Relaxed crystal structures

Sr2GeO4 (P21/c), relaxed in r2SCAN:
{"group": "P2_1/c", "cell": {"a": 5.843, "b": 7.218, "c": 11.095, "beta": 116.92}, "sites": [["Sr", "4e", 0.0193, 0.0028, 0.3002], ["Sr", "4e", 0.2994, 0.6535, 0.571], ["Ge", "4e", 0.347, 0.217, 0.5821], ["O", "4e", 0.1437, 0.1693, 0.1379], ["O", "4e", 0.2653, 0.1709, 0.9253], ["O", "4e", 0.2754, 0.5176, 0.061], ["O", "4e", 0.3268, 0.7472, 0.3081]]}

Sr2Ta2O7 (Cmc21), relaxed in r2SCAN:
{"group": "Cmc2_1", "cell": {"a": 3.959, "b": 27.289, "c": 5.7}, "sites": [["Sr", "4a", 0, 0.0533, 0], ["Sr", "4a", 0, 0.2133, 0.483], ["Ta", "4a", 0, 0.3402, 0.4915], ["Ta", "4a", 0, 0.4449, 0.9974], ["O", "4a", 0, 0.0471, 0.5011], ["O", "4a", 0, 0.1494, -0.0021], ["O", "4a", 0, 0.2919, 0.7227], ["O", "4a", 0, 0.2955, 0.2464], ["O", "4a", 0, 0.3984, 0.7518], ["O", "4a", 0, 0.403, 0.2672], ["O", "4a", 0, 0.4978, 0.7409]]}
